Relaxed crystal structures

Ag2HgSiS4 (I-4), relaxed in r2SCAN+rVV10:
{"group": "I-4", "cell": {"a": 5.74, "c": 10.73}, "sites": [["Ag", "2a", 0, 0, 0], ["Ag", "2c", 0, 0.5, 0.25], ["Si", "2b", 0, 0, 0.5], ["Hg", "2d", 0, 0.5, 0.75], ["S", "8g", 0.2204, 0.2157, 0.6108]]}

Ag2ZnSiO4 (Pc), relaxed in r2SCAN+rVV10:
{"group": "Pn", "cell": {"a": 6.951, "b": 5.4, "c": 5.462, "beta": 91.17}, "sites": [["Si", "2a", 0, 0.1858, 0], ["Zn", "2a", 0.2526, 0.6904, -0.002], ["Ag", "2a", 0.5117, 0.2049, 0.9952], ["Ag", "2a", 0.7405, 0.6991, 0.0133], ["O", "2a", 0.9621, 0.2085, 0.2929], ["O", "2a", 0.8139, 0.2943, 0.8469], ["O", "2a", 0.1946, 0.3417, 0.9341], ["O", "2a", 0.0302, 0.8959, 0.9232]]}

Cu2CdSiS4 (Pmn21), relaxed in r2SCAN+rVV10:
{"group": "Pmn2_1", "cell": {"a": 7.582, "b": 6.4, "c": 6.215}, "sites": [["Cu", "4b", 0.2516, 0.3245, 0], ["Cd", "2a", 0, 0.8464, -0.003], ["Si", "2a", 0, 0.1807, 0.4929], ["S", "2a", 0, 0.2092, 0.8359], ["S", "2a", 0, 0.8577, 0.4037], ["S", "4b", 0.2241, 0.3408, 0.3646]]}

Cu2MgSiSe4 (Pmn21), relaxed in r2SCAN+rVV10:
{"group": "Pmn2_1", "cell": {"a": 7.924, "b": 6.744, "c": 6.49}, "sites": [["Cu", "4b", 0.2524, 0.3232, 0], ["Mg", "2a", 0, 0.8455, -0.0108], ["Si", "2a", 0, 0.176, 0.4912], ["Se", "2a", 0, 0.1967, 0.8444], ["Se", "2a", 0, 0.8518, 0.3868], ["Se", "4b", 0.2319, 0.3411, 0.3674]]}

Cu2CdSiS4 (I-4), relaxed in r2SCAN+rVV10:
{"group": "I-4", "cell": {"a": 5.323, "c": 10.686}, "sites": [["Cu", "2a", 0, 0, 0], ["Cu", "2c", 0, 0.5, 0.25], ["Si", "2b", 0, 0, 0.5], ["Cd", "2d", 0, 0.5, 0.75], ["S", "8g", 0.2544, 0.2173, 0.6123]]}

Ag2CdSiS4 (Pmn21), relaxed in r2SCAN+rVV10:
{"group": "Pmn2_1", "cell": {"a": 7.584, "b": 7.012, "c": 6.58}, "sites": [["Ag", "4b", 0.2623, 0.3249, 0], ["Cd", "2a", 0, 0.8638, 0.9785], ["Si", "2a", 0, 0.1787, 0.4815], ["S", "2a", 0, 0.1828, 0.8043], ["S", "2a", 0, 0.8966, 0.3644], ["S", "4b", 0.2275, 0.3307, 0.3785]]}

Ag2CdSiS4 (I-4), relaxed in r2SCAN+rVV10:
{"group": "I-4", "cell": {"a": 5.729, "c": 10.704}, "sites": [["Ag", "2a", 0, 0, 0], ["Ag", "2c", 0, 0.5, 0.25], ["Si", "2b", 0, 0, 0.5], ["Cd", "2d", 0, 0.5, 0.75], ["S", "8g", 0.2178, 0.2174, 0.6119]]}

Cu2ZnSiS4 (I-42m), relaxed in r2SCAN+rVV10:
{"group": "I-42m", "cell": {"a": 5.197, "c": 20.945}, "sites": [["Si", "4e", 0, 0, 0.124], ["Zn", "4e", 0, 0, 0.3728], ["Cu", "4c", 0, 0.5, 0], ["Cu", "4d", 0, 0.5, 0.25], ["S", "8i", 0.2314, 0.2314, 0.1867], ["S", "8i", 0.2382, 0.2382, 0.9359]]}

Cu2CdSiS4 (I-42m), relaxed in r2SCAN+rVV10:
{"group": "I-42m", "cell": {"a": 5.437, "c": 10.189}, "sites": [["Si", "2a", 0, 0, 0], ["Cd", "2b", 0, 0, 0.5], ["Cu", "4d", 0, 0.5, 0.25], ["S", "8i", 0.2189, 0.2189, 0.1298]]}

Cu2CdSiS4 (Pc), relaxed in r2SCAN+rVV10:
{"group": "Pn", "cell": {"a": 7.426, "b": 6.536, "c": 6.24, "beta": 89.73}, "sites": [["Si", "2a", 0, 0.1715, 0], ["Cd", "2a", 0.2462, 0.6725, 0.0105], ["Cu", "2a", 0.5011, 0.1521, 0.0008], ["Cu", "2a", 0.7545, 0.6786, 0.0098], ["S", "2a", 0.0184, 0.1634, 0.3414], ["S", "2a", 0.7608, 0.3385, 0.9137], ["S", "2a", 0.241, 0.3085, 0.8732], ["S", "2a", 0.9832, 0.8713, 0.8667]]}
